Relaxed surfaces of TlBi2O6 (P-31m)

Miller indices refer to the conventional cell with roughly a = 5.5 Å, c = 5.0 Å. A slab's termination, or an adsorbate's site, needn't be the most stable one. Unless it was free, the lattice is the bulk crystal's, which may come from another functional.

A (0001) slab (8 Bi, 24 O and 4 Tl atoms), relaxed in r2SCAN:
36
Lattice="5.6646 0 0 0 9.8114 0 0 0 23.9179" pbc="T T F"
Tl 0.03 0 7.136
O 2.154 0 8.512
O 4.597 1.803 8.534
O 1.719 2.941 8.465
O 4.994 4.906 8.501
O 1.719 6.87 8.465
O 4.597 8.008 8.534
Bi 2.819 1.646 9.639
Bi 0.009 3.281 9.58
Bi 0.009 6.53 9.58
Bi 2.819 8.166 9.639
O 3.832 3.2 10.745
O 0.89 4.906 10.737
O 3.832 6.611 10.745
O 3.669 0 10.771
O 0.966 1.708 10.769
O 0.966 8.104 10.769
Tl 2.84 4.906 11.94
Tl 5.657 0 11.977
O 1.866 3.198 13.149
O 4.828 4.906 13.147
O 1.866 6.614 13.149
O 1.942 0 13.181
O 4.665 1.705 13.173
O 4.665 8.106 13.173
Bi 2.823 1.625 14.338
Bi 0.013 3.26 14.279
Bi 0.013 6.552 14.279
Bi 2.823 8.187 14.338
O 3.502 0 15.417
O 3.9 3.103 15.384
O 0.678 4.906 15.406
O 3.9 6.709 15.384
O 1.113 1.965 15.453
O 1.113 7.847 15.453
Tl 2.803 4.906 16.782

A (0001) slab with H added as an adsorbate (16 Bi, 1 H, 48 O and 8 Tl atoms), relaxed in r2SCAN with the first 38 atoms held:
73
Lattice="5.6646 9.8114 0 -5.6646 9.8114 0 0 0 23.9179" pbc="T T F"
Tl -5.635 9.811 5.886
Tl 0.03 9.811 5.886
O -3.945 6.87 7.215
O 1.719 6.87 7.215
O -3.945 12.752 7.215
O 1.719 12.752 7.215
O -0.67 4.906 7.251
O -1.068 8.008 7.284
O 4.597 8.008 7.284
O -3.51 9.811 7.262
O 2.154 9.811 7.262
O -1.068 11.614 7.284
O 4.597 11.614 7.284
O -0.67 14.717 7.251
Bi 0.009 3.281 8.33
Bi 0.009 6.53 8.33
Bi 0.009 13.092 8.33
Bi 0.009 16.342 8.33
Bi -2.846 8.166 8.389
Bi 2.819 8.166 8.389
Bi -2.846 11.457 8.389
Bi 2.819 11.457 8.389
O 0.966 1.708 9.519
O -1.833 3.2 9.495
O 0.89 4.906 9.487
O -1.833 6.611 9.495
O 0.966 8.104 9.519
O -1.995 9.811 9.521
O 3.669 9.811 9.521
O 0.966 11.519 9.519
O -1.833 13.012 9.495
O 0.89 14.717 9.487
O -1.833 16.422 9.495
O 0.966 17.915 9.519
Tl -2.825 4.906 10.69
Tl -0.008 9.811 10.727
Tl 5.657 9.811 10.727
Tl -2.825 14.717 10.69
O -0.848 4.905 11.945
O -3.793 6.61 11.946
O 1.837 6.58 11.912
O -3.793 13.013 11.946
O 1.837 13.043 11.912
O -0.848 14.718 11.945
O -0.993 8.122 11.969
O 4.676 8.129 11.99
O -3.734 9.811 11.966
O 2.019 9.811 12.034
O -0.993 11.501 11.969
O 4.676 11.494 11.99
Bi 0.033 3.287 13.073
Bi -0.013 6.559 13.077
Bi 2.823 8.103 13.056
Bi -2.853 8.195 13.125
Bi -2.853 11.428 13.125
Bi 2.823 11.52 13.056
Bi -0.013 13.063 13.077
Bi 0.033 16.336 13.073
O 1.078 1.936 14.236
O -1.747 3.086 14.188
O 0.668 4.928 14.218
O -1.772 6.735 14.196
O 1.145 7.869 14.22
O -2.193 9.811 14.227
O 1.145 11.754 14.22
O -1.772 12.888 14.196
O 0.668 14.695 14.218
O -1.747 16.536 14.188
O 1.078 17.687 14.236
O 3.534 9.811 14.301
H 4.493 9.811 14.459
Tl 2.81 4.903 15.629
Tl 2.81 14.72 15.629

A (0001) slab with H added as an adsorbate (16 Bi, 1 H, 48 O and 8 Tl atoms), relaxed in r2SCAN with the first 38 atoms held:
73
Lattice="5.6646 9.8114 0 -5.6646 9.8114 0 0 0 23.9179" pbc="T T F"
Tl -5.635 9.811 5.886
Tl 0.03 9.811 5.886
O -3.945 6.87 7.215
O 1.719 6.87 7.215
O -3.945 12.752 7.215
O 1.719 12.752 7.215
O -0.67 4.906 7.251
O -1.068 8.008 7.284
O 4.597 8.008 7.284
O -3.51 9.811 7.262
O 2.154 9.811 7.262
O -1.068 11.614 7.284
O 4.597 11.614 7.284
O -0.67 14.717 7.251
Bi 0.009 3.281 8.33
Bi 0.009 6.53 8.33
Bi 0.009 13.092 8.33
Bi 0.009 16.342 8.33
Bi -2.846 8.166 8.389
Bi 2.819 8.166 8.389
Bi -2.846 11.457 8.389
Bi 2.819 11.457 8.389
O 0.966 1.708 9.519
O -1.833 3.2 9.495
O 0.89 4.906 9.487
O -1.833 6.611 9.495
O 0.966 8.104 9.519
O -1.995 9.811 9.521
O 3.669 9.811 9.521
O 0.966 11.519 9.519
O -1.833 13.012 9.495
O 0.89 14.717 9.487
O -1.833 16.422 9.495
O 0.966 17.915 9.519
Tl -2.825 4.906 10.69
Tl -0.008 9.811 10.727
Tl 5.657 9.811 10.727
Tl -2.825 14.717 10.69
O 1.827 3.233 11.904
O -0.848 4.916 11.949
O 1.865 6.613 11.945
O 1.865 13.01 11.945
O -0.848 14.707 11.949
O 1.827 16.39 11.904
O -0.987 8.145 12.005
O 4.671 8.118 11.967
O -3.63 9.811 11.988
O 1.923 9.811 11.974
O -0.987 11.478 12.005
O 4.671 11.505 11.967
Bi -2.848 8.102 13.034
Bi -2.848 11.52 13.034
Bi -0.017 3.258 13.074
Bi 0.031 6.533 13.091
Bi 2.812 8.193 13.125
Bi 2.812 11.429 13.125
Bi 0.031 13.09 13.091
Bi -0.017 16.365 13.074
O -1.767 3.076 14.198
O 0.666 4.879 14.222
O -1.767 6.718 14.179
O -4.524 7.876 14.209
O 3.483 9.811 14.219
O -4.524 11.747 14.209
O -1.767 12.905 14.179
O 0.666 14.744 14.222
O -1.767 16.547 14.198
O 1.115 7.831 14.269
O -2.207 9.811 14.331
O 1.115 11.792 14.269
H -2.749 9.811 15.135
Tl 2.803 4.934 15.619
Tl 2.803 14.689 15.619

A (0001) slab (16 Bi, 48 O and 8 Tl atoms), relaxed in HSE06+D4 with the first 38 atoms held:
72
Lattice="5.6646 9.8114 0 -5.6646 9.8114 0 0 0 23.9179" pbc="T T F"
Tl -5.635 9.811 5.886
Tl 0.03 9.811 5.886
O -3.945 6.87 7.215
O 1.719 6.87 7.215
O -3.945 12.752 7.215
O 1.719 12.752 7.215
O -0.67 4.906 7.251
O -1.068 8.008 7.284
O 4.597 8.008 7.284
O -3.51 9.811 7.262
O 2.154 9.811 7.262
O -1.068 11.614 7.284
O 4.597 11.614 7.284
O -0.67 14.717 7.251
Bi 0.009 3.281 8.33
Bi 0.009 6.53 8.33
Bi 0.009 13.092 8.33
Bi 0.009 16.342 8.33
Bi -2.846 8.166 8.389
Bi 2.819 8.166 8.389
Bi -2.846 11.457 8.389
Bi 2.819 11.457 8.389
O 0.966 1.708 9.519
O -1.833 3.2 9.495
O 0.89 4.906 9.487
O -1.833 6.611 9.495
O 0.966 8.104 9.519
O -1.995 9.811 9.521
O 3.669 9.811 9.521
O 0.966 11.519 9.519
O -1.833 13.012 9.495
O 0.89 14.717 9.487
O -1.833 16.422 9.495
O 0.966 17.915 9.519
Tl -2.825 4.906 10.69
Tl -0.008 9.811 10.727
Tl 5.657 9.811 10.727
Tl -2.825 14.717 10.69
O -0.839 4.906 11.85
O -0.839 14.717 11.85
O -3.799 6.609 11.854
O 1.866 6.609 11.854
O -0.996 8.107 11.874
O 4.669 8.107 11.874
O -3.723 9.811 11.882
O 1.941 9.811 11.882
O -0.996 11.516 11.874
O 4.669 11.516 11.874
O -3.799 13.014 11.854
O 1.866 13.014 11.854
Bi 0.012 3.261 12.953
Bi 0.012 6.55 12.953
Bi -2.84 8.187 13.007
Bi 2.825 8.187 13.007
Bi -2.84 11.436 13.007
Bi 2.825 11.436 13.007
Bi 0.012 13.072 12.953
Bi 0.012 16.362 12.953
O -1.752 3.075 14.035
O -1.752 6.736 14.035
O -1.752 12.887 14.035
O -1.752 16.548 14.035
O 1.117 1.967 14.096
O 0.646 4.906 14.062
O 1.117 7.844 14.096
O -2.172 9.811 14.061
O 3.493 9.811 14.061
O 1.117 11.779 14.096
O 0.646 14.717 14.062
O 1.117 17.656 14.096
Tl 2.814 4.906 15.556
Tl 2.814 14.717 15.556

A (0001) slab with H added as an adsorbate (16 Bi, 1 H, 48 O and 8 Tl atoms), relaxed in HSE06+D4 with the first 38 atoms held:
73
Lattice="5.6646 9.8114 0 -5.6646 9.8114 0 0 0 23.9179" pbc="T T F"
Tl -5.635 9.811 5.886
Tl 0.03 9.811 5.886
O -3.945 6.87 7.215
O 1.719 6.87 7.215
O -3.945 12.752 7.215
O 1.719 12.752 7.215
O -0.67 4.906 7.251
O -1.068 8.008 7.284
O 4.597 8.008 7.284
O -3.51 9.811 7.262
O 2.154 9.811 7.262
O -1.068 11.614 7.284
O 4.597 11.614 7.284
O -0.67 14.717 7.251
Bi 0.009 3.281 8.33
Bi 0.009 6.53 8.33
Bi 0.009 13.092 8.33
Bi 0.009 16.342 8.33
Bi -2.846 8.166 8.389
Bi 2.819 8.166 8.389
Bi -2.846 11.457 8.389
Bi 2.819 11.457 8.389
O 0.966 1.708 9.519
O -1.833 3.2 9.495
O 0.89 4.906 9.487
O -1.833 6.611 9.495
O 0.966 8.104 9.519
O -1.995 9.811 9.521
O 3.669 9.811 9.521
O 0.966 11.519 9.519
O -1.833 13.012 9.495
O 0.89 14.717 9.487
O -1.833 16.422 9.495
O 0.966 17.915 9.519
Tl -2.825 4.906 10.69
Tl -0.008 9.811 10.727
Tl 5.657 9.811 10.727
Tl -2.825 14.717 10.69
O -0.85 4.899 11.896
O -3.791 6.609 11.898
O 1.839 6.57 11.866
O -0.987 8.119 11.92
O 4.677 8.127 11.935
O -3.729 9.811 11.915
O -0.987 11.504 11.92
O 4.677 11.496 11.935
O -3.791 13.013 11.898
O 1.839 13.053 11.866
O -0.85 14.724 11.896
O 2.02 9.811 11.993
Bi 0.034 3.281 12.993
Bi -0.013 6.552 12.997
Bi 2.824 8.1 12.977
Bi -2.847 8.195 13.044
Bi -2.847 11.428 13.044
Bi 2.824 11.523 12.977
Bi -0.013 13.071 12.997
Bi 0.034 16.342 12.993
O 1.087 1.936 14.129
O -1.733 3.065 14.09
O 0.648 4.921 14.118
O -1.764 6.749 14.093
O 1.146 7.852 14.115
O -2.194 9.811 14.119
O 1.146 11.771 14.115
O -1.764 12.873 14.093
O 0.648 14.702 14.118
O -1.733 16.558 14.09
O 1.087 17.687 14.129
O 3.532 9.811 14.194
H 4.482 9.811 14.386
Tl 2.815 4.903 15.611
Tl 2.815 14.72 15.611
